Relaxed surfaces of Bi2WO6 (Pca21)

Miller indices refer to the conventional cell with roughly a = 5.5 Å, b = 16.6 Å, c = 5.5 Å. A slab's termination, or an adsorbate's site, needn't be the most stable one. Unless it was free, the lattice is the bulk crystal's, which may come from another functional.

A (131) slab (32 Bi, 96 O and 16 W atoms), relaxed in r2SCAN with the first 54 atoms held:
144
Lattice="7.764 0 0 3.8402 20.2521 0 0 0 27.384" pbc="T T F"
O 9.448 19.052 11.578
O 7.521 8.67 11.926
O 3.646 9.436 11.936
Bi 4.046 5.497 12.008
W 1.911 8.982 12.033
Bi 6.004 15.609 12.03
W 7.713 19.116 12.038
Bi 2.112 2.299 12.133
W 5.76 8.963 12.06
W 3.798 19.097 12.065
Bi 7.752 5.395 12.153
Bi 4.07 12.409 12.154
Bi 9.698 15.5 12.184
Bi 5.817 2.198 12.278
Bi 7.764 12.301 12.308
O 5.559 19.322 12.295
O 3.817 0.646 12.601
O 5.803 10.747 12.613
O 3.879 3.398 12.773
O 5.838 13.501 12.801
O 7.65 3.343 12.871
O 9.606 13.448 12.904
O 7.157 0.333 13.046
O 9.101 10.41 13.092
O 1.976 7.711 13.291
O 3.464 17.839 13.304
O 5.751 5.617 13.722
O 5.426 8.223 13.662
O 7.737 15.74 13.749
O 7.778 18.362 13.66
O 1.327 5.304 14.167
O 3.271 15.403 14.229
O 1.945 2.291 14.367
O 3.904 12.398 14.398
O 5.716 2.217 14.452
O 7.672 12.319 14.483
O 5.58 16.82 14.754
O 3.653 6.438 15.102
O 7.542 7.204 15.112
Bi 7.942 3.265 15.184
W 1.892 6.731 15.236
W 5.807 6.75 15.209
Bi 9.9 13.376 15.206
W 3.845 16.883 15.214
W 7.694 16.864 15.241
Bi 6.008 0.067 15.309
Bi 3.883 3.163 15.329
Bi 7.966 10.177 15.33
Bi 5.83 13.268 15.36
Bi 3.896 10.069 15.484
O 9.455 17.089 15.471
Bi 5.79 20.217 15.454
O 1.935 8.515 15.788
O 3.789 18.666 15.777
O 4.064 0.977 7.364
O 5.462 11.093 7.388
O 9.402 9.939 7.793
O 11.111 20.011 7.889
O 2.064 6.671 8.026
O 3.993 16.801 8.056
O 5.784 6.747 8.203
O 7.741 16.828 8.224
O 1.807 1 8.704
O 7.62 2.859 8.772
Bi 8.183 7.707 8.764
O 9.761 12.979 8.769
Bi 10.125 17.844 8.799
Bi 5.897 4.702 8.945
W 7.81 1.045 8.982
Bi 1.942 4.557 9
Bi 4.066 7.663 9.01
W 9.686 11.157 9.031
O 7.595 11.562 9.017
Bi 3.881 14.661 9.038
Bi 7.874 14.802 8.977
Bi 6.015 17.753 9.024
W 3.942 1.114 9.073
W 5.818 11.24 9.065
O 3.678 10.931 9.321
O 5.69 1.195 9.523
O 7.801 5.663 9.554
O 9.761 15.755 9.608
O 3.807 5.587 9.71
O 5.788 15.686 9.745
O 3.499 2.742 9.785
O 5.382 12.815 9.892
O 5.842 9.67 10.054
O 7.355 19.85 10.078
O 1.801 7.866 10.521
O 3.799 18.024 10.53
O 0.102 0.458 10.692
O 9.209 10.499 10.666
O 5.846 4.554 11.142
O 5.116 7.467 11.08
O 7.095 17.577 11.123
O 1.773 4.424 11.204
O 7.803 14.647 11.179
O 3.739 14.542 11.253
O 7.804 1.135 16.047
O 3.771 1.061 16.071
O 5.728 11.16 16.1
O 9.75 11.237 16.09
O 7.07 18.305 16.342
O 5.877 5.485 16.422
O 5.178 8.134 16.373
O 7.379 15.608 16.432
O 1.937 3.412 16.808
O 3.916 13.524 16.843
O 1.531 6.075 16.867
O 3.865 16.216 16.865
O 5.205 2.997 17.244
O 7.154 13.094 17.287
O 5.867 0.095 17.521
O 1.911 0.017 17.647
O 7.802 10.176 17.559
O 3.86 10.121 17.67
O 9.503 14.421 17.917
O 7.578 4.108 18.149
Bi 3.982 0.902 18.307
O 3.689 4.85 18.329
Bi 5.925 10.996 18.33
Bi 7.76 0.705 18.438
W 7.742 14.441 18.437
Bi 10.034 17.622 18.413
Bi 6.35 17.839 18.449
W 5.786 4.293 18.457
W 1.932 4.35 18.453
Bi 8.116 7.475 18.489
Bi 4.423 7.699 18.472
Bi 9.703 10.811 18.462
W 3.849 14.477 18.477
O 5.633 14.832 18.559
O 7.817 16.308 18.937
O 5.887 6.141 18.968
O 1.889 8.792 19.125
O 5.944 8.95 19.119
O 3.755 18.952 19.117
O 7.886 19.085 19.065
O 1.346 5.837 19.448
O 3.24 15.995 19.408
O 2.019 3.012 19.543
O 3.694 13.14 19.563
O 5.587 3.396 19.906
O 7.799 13.548 19.897

A (120) slab (24 Bi, 72 O and 12 W atoms), relaxed in r2SCAN with the first 62 atoms held:
108
Lattice="5.4999 0 0 0 19.8657 0 0 0 31.0983" pbc="T T F"
O 2.359 13.649 11.941
O 5.045 3.688 11.958
O 1.375 10.727 12.049
O 4.072 0.795 12.053
O 1.272 16.029 12.138
O 1.322 0.708 12.184
O 0.972 6.048 12.194
O 4.125 10.637 12.184
O 3.722 5.917 12.392
Bi 0.192 8.944 12.451
O 4.022 15.817 12.459
Bi 2.896 18.874 12.458
W 5.483 4.975 13.242
W 2.733 14.89 13.286
Bi 0.146 0.992 14.07
O 1.272 4.049 14.069
Bi 2.942 10.921 14.077
O 0.972 13.949 14.135
O 1.375 9.228 14.343
O 3.722 13.818 14.334
O 4.072 19.158 14.344
O 4.022 3.837 14.39
O 4.125 9.139 14.478
O 1.322 19.071 14.475
O 5.109 6.217 14.587
O 2.295 16.177 14.57
O 2.295 1.753 14.884
O 5.109 11.68 14.916
Bi 2.942 7.286 14.957
Bi 0.146 17.224 14.951
W 5.483 13.404 15.532
W 2.733 3.438 15.566
Bi 0.192 9.556 16.141
Bi 2.896 19.484 16.147
O 2.359 5.162 16.182
O 5.045 15.09 16.214
O 5.045 0.665 16.528
O 2.359 10.625 16.511
O 1.375 7.703 16.62
O 4.072 17.637 16.623
O 1.272 13.005 16.709
O 0.972 3.024 16.765
O 4.125 7.614 16.755
O 1.322 17.55 16.754
O 3.722 2.893 16.963
Bi 0.192 5.921 17.021
O 4.022 12.793 17.029
Bi 2.896 15.85 17.028
W 5.483 1.952 17.813
W 2.733 11.867 17.856
O 1.272 1.025 18.64
Bi 2.942 7.898 18.648
Bi 0.146 17.834 18.64
O 0.972 10.925 18.706
O 1.375 6.205 18.914
O 3.722 10.794 18.904
O 4.072 16.134 18.915
O 4.022 0.813 18.96
O 4.125 6.116 19.049
O 1.322 16.048 19.046
O 2.295 13.154 19.141
O 5.109 3.193 19.158
O 2.3 17.738 7.321
O 4.518 18.934 8.432
W 3.056 18.038 8.828
O 1.101 16.787 9.571
O 3.77 16.547 9.708
O 4.04 2.323 9.804
Bi 5.407 3.914 9.778
Bi 2.97 14 9.798
O 1.254 2.36 9.909
O 1.465 12.227 9.882
O 2.217 5.205 9.983
O 4.213 7.138 10.01
O 4.115 12.217 9.951
O 2.235 19.229 9.979
Bi 0.067 0.395 10.24
Bi 2.778 10.541 10.348
O 5.095 14.577 10.435
W 2.859 6.566 10.943
W 0.012 16.423 10.87
O 2.021 8.198 11.208
Bi 2.768 2.493 11.521
Bi 0.131 12.621 11.528
O 5.041 18.12 11.47
Bi 2.881 4.221 19.57
Bi 0.018 14.35 19.577
O 2.291 18.588 19.628
O 4.771 8.644 19.891
W 2.762 0.419 20.228
W 0.109 10.276 20.155
O 2.345 2.265 20.663
Bi 0.028 6.301 20.75
Bi 2.817 16.447 20.858
O 1.365 4.625 21.147
O 1.463 9.704 21.088
O 4.967 11.637 21.115
O 4.985 17.478 21.119
O 4.215 4.615 21.216
O 4.004 14.482 21.189
Bi 0.22 2.842 21.3
Bi 2.657 12.928 21.32
O 1.29 14.52 21.294
O 1.02 0.295 21.39
O 3.851 0.055 21.527
W 0.306 18.67 22.271
O 1.768 17.773 22.666
O 5.05 18.97 23.777

A (131) slab (32 Bi, 96 O and 16 W atoms), relaxed in r2SCAN with the first 58 atoms held:
144
Lattice="7.764 0 0 3.8402 20.2521 0 0 0 27.087" pbc="T T F"
O 1.82 4.45 11.338
O 5.813 4.523 11.253
O 7.772 14.63 11.284
O 3.776 14.551 11.368
O 9.448 19.052 11.639
O 7.521 8.67 11.988
O 3.646 9.436 11.998
Bi 4.046 5.497 12.07
W 1.911 8.982 12.094
W 5.76 8.963 12.121
Bi 6.004 15.609 12.092
W 3.798 19.097 12.126
W 7.713 19.116 12.099
Bi 2.112 2.299 12.194
Bi 7.752 5.395 12.214
Bi 4.07 12.409 12.216
Bi 9.698 15.5 12.246
Bi 5.817 2.198 12.339
Bi 7.764 12.301 12.37
O 5.559 19.322 12.357
O 3.817 0.646 12.662
O 5.803 10.747 12.674
O 3.879 3.398 12.834
O 7.65 3.343 12.932
O 5.838 13.501 12.862
O 9.606 13.448 12.965
O 7.157 0.333 13.108
O 9.101 10.41 13.154
O 1.976 7.711 13.353
O 3.464 17.839 13.365
O 5.426 8.223 13.724
O 7.778 18.362 13.722
O 5.751 5.617 13.783
O 7.737 15.74 13.811
O 1.327 5.304 14.229
O 3.271 15.403 14.29
O 1.945 2.291 14.429
O 5.716 2.217 14.514
O 7.672 12.319 14.544
O 3.904 12.398 14.46
O 5.58 16.82 14.815
Bi 7.942 3.265 15.245
O 3.653 6.438 15.163
O 7.542 7.204 15.174
W 1.892 6.731 15.297
W 5.807 6.75 15.27
Bi 9.9 13.376 15.268
W 3.845 16.883 15.275
W 7.694 16.864 15.302
Bi 6.008 0.067 15.37
Bi 3.883 3.163 15.39
Bi 7.966 10.177 15.391
Bi 5.83 13.268 15.422
Bi 3.896 10.069 15.545
O 9.455 17.089 15.533
Bi 5.79 20.217 15.515
O 1.935 8.515 15.85
O 3.789 18.666 15.838
O 5.873 9.828 7.704
O 9.157 9.889 7.847
O 5.267 12.538 7.836
O 7.987 19.998 7.764
O 3.669 2.508 7.89
O 10.98 20.009 7.935
O 5.751 6.558 8.125
O 2.202 6.683 8.068
O 7.708 16.708 8.15
O 4.14 16.859 8.074
O 1.763 0.732 8.715
O 7.793 2.787 8.815
Bi 8.226 7.543 8.783
O 9.83 12.897 8.828
Bi 10.163 17.704 8.823
W 3.921 1.021 8.917
Bi 4.088 7.543 8.942
W 5.786 11.116 8.863
W 7.791 0.963 9.032
Bi 5.979 4.609 9.003
W 9.636 11.071 9.046
Bi 7.938 14.769 9.036
Bi 6.019 17.666 8.973
Bi 2.225 4.078 9.104
O 3.631 10.737 9.073
Bi 4.152 14.141 9.117
O 7.53 11.577 9.157
O 5.624 1.333 9.519
O 3.889 5.451 9.815
O 7.762 5.624 9.756
O 5.864 15.594 9.838
O 9.7 15.766 9.812
O 3.175 2.486 10.317
O 5.183 12.609 10.341
O 5.717 9.776 10.366
O 7.297 19.916 10.375
O 1.807 7.883 10.618
O 3.814 18.014 10.64
O 7.786 0.436 10.783
O 9.281 10.529 10.769
O 5.147 7.389 11.249
O 7.142 17.492 11.321
O 3.801 1.124 16.295
O 7.786 1.129 16.25
O 5.759 11.239 16.323
O 9.725 11.232 16.288
O 5.187 8.14 16.45
O 7.046 18.294 16.416
O 5.9 5.448 16.658
O 7.451 15.574 16.686
O 1.925 3.462 16.858
O 3.864 13.587 16.874
O 1.571 6.173 17.04
O 3.861 16.328 17.044
O 9.697 20.228 17.742
O 3.857 10.024 17.775
O 7.786 10.063 17.794
O 5.736 20.158 17.752
O 9.605 14.711 17.997
O 3.861 4.708 18.19
O 7.738 4.345 18.279
W 5.926 4.539 18.37
W 7.809 14.671 18.379
Bi 7.714 0.745 18.475
Bi 3.995 0.817 18.512
W 2.076 4.345 18.479
Bi 4.211 7.912 18.482
Bi 5.939 10.922 18.534
Bi 9.654 10.866 18.51
W 3.917 14.459 18.507
O 5.744 14.626 18.457
Bi 10.234 17.493 18.504
Bi 6.115 18.058 18.463
O 5.639 2.791 18.671
Bi 8.298 7.36 18.671
O 7.762 12.905 18.695
O 2.053 8.72 19.134
O 3.939 18.868 19.105
O 5.773 8.935 19.348
O 7.716 19.043 19.287
O 2.141 2.996 19.563
O 1.701 5.845 19.583
O 3.678 13.111 19.569
O 3.511 15.976 19.563
O 5.867 5.664 19.696
O 7.844 15.747 19.737

A (111) slab (24 Bi, 72 O and 12 W atoms), relaxed in r2SCAN with the first 36 atoms held:
108
Lattice="7.764 0 0 3.8681 17.0172 0 0 0 25.2864" pbc="T T F"
Bi 6.008 15.333 11.15
Bi 7.994 6.817 11.175
Bi 9.713 15.292 11.322
O 7.775 16.59 11.334
O 5.779 1.986 11.386
Bi 3.924 6.774 11.358
O 1.998 8.071 11.368
O 3.897 10.502 11.412
O 3.782 16.576 11.444
O 5.766 8.061 11.483
O 1.355 1.862 11.916
O 9.504 11.879 11.941
O 7.195 10.369 11.983
O 7.57 3.978 12.083
O 1.963 5.446 12.221
O 7.713 13.974 12.201
W 5.834 3.592 12.342
W 7.768 12.11 12.344
O 3.681 3.263 12.359
W 1.92 3.585 12.374
W 3.854 12.102 12.376
O 5.615 12.397 12.506
O 3.289 13.849 12.731
O 5.261 5.313 12.792
O 5.841 16.158 13.226
O 7.828 7.644 13.261
O 9.612 16.122 13.332
O 3.832 7.602 13.369
Bi 0.206 0.35 13.62
Bi 6.06 8.853 13.646
Bi 3.911 0.309 13.792
Bi 9.754 8.81 13.829
O 5.9 2.882 13.984
O 3.52 11.398 13.995
O 1.586 3.496 14.137
O 7.834 12.016 14.13
O 1.926 3.703 7.181
O 7.867 12.174 7.17
Bi 5.841 16.368 7.449
Bi 4.067 7.709 7.52
Bi 7.747 7.818 7.493
Bi 9.931 16.263 7.476
O 7.748 0.473 7.644
O 3.908 0.305 7.712
O 5.814 8.931 7.705
O 5.984 6.104 7.841
O 2.02 8.736 7.757
O 3.857 14.649 7.823
O 5.041 3.066 7.98
O 3.013 11.511 8.139
O 5.525 12.511 8.394
W 1.949 4.613 8.637
O 3.605 5.404 8.607
W 7.708 13.093 8.613
O 6.875 14.738 8.595
W 5.813 4.468 8.688
O 8.811 6.211 8.702
W 3.84 12.978 8.65
O 7.514 3.963 8.783
O 9.39 13.754 8.841
O 1.878 0.025 9.503
O 3.949 8.43 9.509
O 7.721 8.521 9.538
O 9.735 16.946 9.464
Bi 4 1.18 9.709
Bi 9.854 9.685 9.723
Bi 7.769 1.241 9.992
Bi 5.846 9.734 10.003
O 2.058 3.605 10.141
O 7.496 12.112 10.131
O 5.407 4.537 10.442
O 3.827 13.09 10.44
Bi 4.212 5.886 15.01
Bi 9.938 14.406 14.962
O 1.919 1.024 15.206
O 5.918 7.221 15.174
O 3.87 15.791 15.187
O 1.993 7.149 15.344
Bi 5.918 14.225 15.34
O 7.736 15.66 15.304
Bi 7.948 5.659 15.391
O 7.637 9.486 15.442
O 5.164 0.893 15.768
O 3.316 9.417 15.786
O 5.619 11.043 15.837
O 3.739 3.081 15.863
O 7.568 2.248 16.129
O 5.935 4.548 16.084
O 3.865 13.135 16.05
W 2.001 2.65 16.203
W 3.849 11.268 16.233
O 9.528 11.487 16.189
W 5.798 2.696 16.259
W 7.737 11.239 16.298
O 1.388 4.348 16.626
O 7.237 13.001 16.553
O 4.178 6.951 17.106
Bi 6.201 8.18 17.081
O 5.737 15.404 17.133
O 9.885 15.457 17.11
Bi 4.035 16.625 17.146
O 7.784 6.854 17.187
Bi 2.413 8.062 17.219
Bi 8.065 16.578 17.199
O 2.133 1.846 17.739
O 5.529 2.425 17.933
O 7.56 10.556 17.88
O 3.866 10.974 17.923

A (110) slab (24 Bi, 72 O and 12 W atoms), relaxed in r2SCAN:
108
Lattice="5.4999 0 0 0 17.4513 0 0 0 30.8962" pbc="T T F"
Bi 2.55 9.218 7.557
O 2.304 13.663 7.747
O 4.316 5.598 7.787
Bi 0.027 2.831 8.269
O 2.124 7.216 8.282
O 4.511 15.284 8.263
O 2.203 4.071 8.606
O 0.959 9.835 8.6
O 4.15 1.341 8.866
W 2.959 5.67 8.865
O 1.333 1.371 8.983
W 3.153 14.463 9.01
O 3.766 9.641 9.146
O 2.282 15.872 9.814
Bi 0.11 17.039 9.784
Bi 0.004 8.46 9.951
O 5.089 3.542 10.239
O 3.989 13.262 10.158
Bi 2.849 1.965 10.444
O 1.169 5.785 10.415
O 3.83 5.869 10.439
O 1.334 13.395 10.442
Bi 2.992 10.937 10.925
O 4.092 0.379 11.4
O 1.391 0.388 11.548
W 0.017 4.94 11.471
O 1.33 9.251 11.478
O 5.077 15.276 11.514
O 5.047 11.607 11.633
W 0.01 13.478 11.565
O 4.143 9.173 11.695
Bi 2.862 16.255 12.275
O 1.116 4.023 12.548
O 3.88 4.019 12.637
O 5.133 6.385 12.553
Bi 2.892 7.476 12.623
O 3.74 13.497 13.017
O 0.957 13.43 13.143
Bi 0.19 10.035 13.208
O 2.325 11.141 13.201
Bi 0.144 1.099 13.292
O 2.331 2.101 13.893
W 2.745 3.903 14.023
O 4.075 17.006 14.024
O 1.376 8.288 14.079
O 2.289 5.71 14.203
W 2.683 12.726 14.215
O 1.325 16.952 14.164
O 4.105 8.229 14.258
Bi 0.162 6.684 14.935
O 2.295 14.254 15.22
Bi 0.171 15.334 15.214
O 3.882 11.994 15.338
O 3.901 3.86 15.39
O 1.151 11.871 15.506
O 1.132 3.737 15.558
Bi 2.921 0.397 15.682
O 5.045 1.477 15.677
Bi 2.912 9.047 15.961
O 1.355 7.501 16.638
W 5.433 3.004 16.681
O 5.039 10.021 16.694
O 4.075 16.23 16.732
O 4.126 7.442 16.817
W 5.495 11.827 16.873
O 1.325 16.175 16.872
O 5.081 13.63 17.003
Bi 2.894 14.631 17.604
O 5.075 4.59 17.695
Bi 2.94 5.696 17.688
O 3.707 2.301 17.753
O 0.99 2.234 17.879
Bi 0.142 8.254 18.274
O 2.383 9.345 18.343
O 1.13 11.711 18.259
O 3.865 11.707 18.348
Bi 0.112 16.926 18.621
O 1.393 6.557 19.201
W 2.76 2.252 19.331
O 2.297 4.123 19.264
O 4.141 15.342 19.348
O 2.327 0.455 19.383
O 4.08 6.48 19.418
W 2.767 10.791 19.425
O 1.342 15.351 19.496
Bi 0.243 4.794 19.971
O 4.084 2.335 20.454
O 1.08 9.862 20.457
O 3.919 9.946 20.481
Bi 0.099 13.766 20.452
O 1.239 2.469 20.738
O 2.339 12.188 20.657
Bi 2.754 7.27 20.945
Bi 2.86 16.143 21.112
O 5.032 17.31 21.083
O 1.016 6.089 21.75
W 0.403 1.267 21.886
O 4.083 14.359 21.913
W 0.21 10.061 22.031
O 1.4 14.389 22.03
O 3.709 5.895 22.296
O 4.953 11.659 22.29
O 1.762 0.446 22.633
O 4.874 8.515 22.614
Bi 2.777 12.9 22.627
O 5.054 2.068 23.149
O 1.566 10.132 23.109
Bi 5.3 6.513 23.34
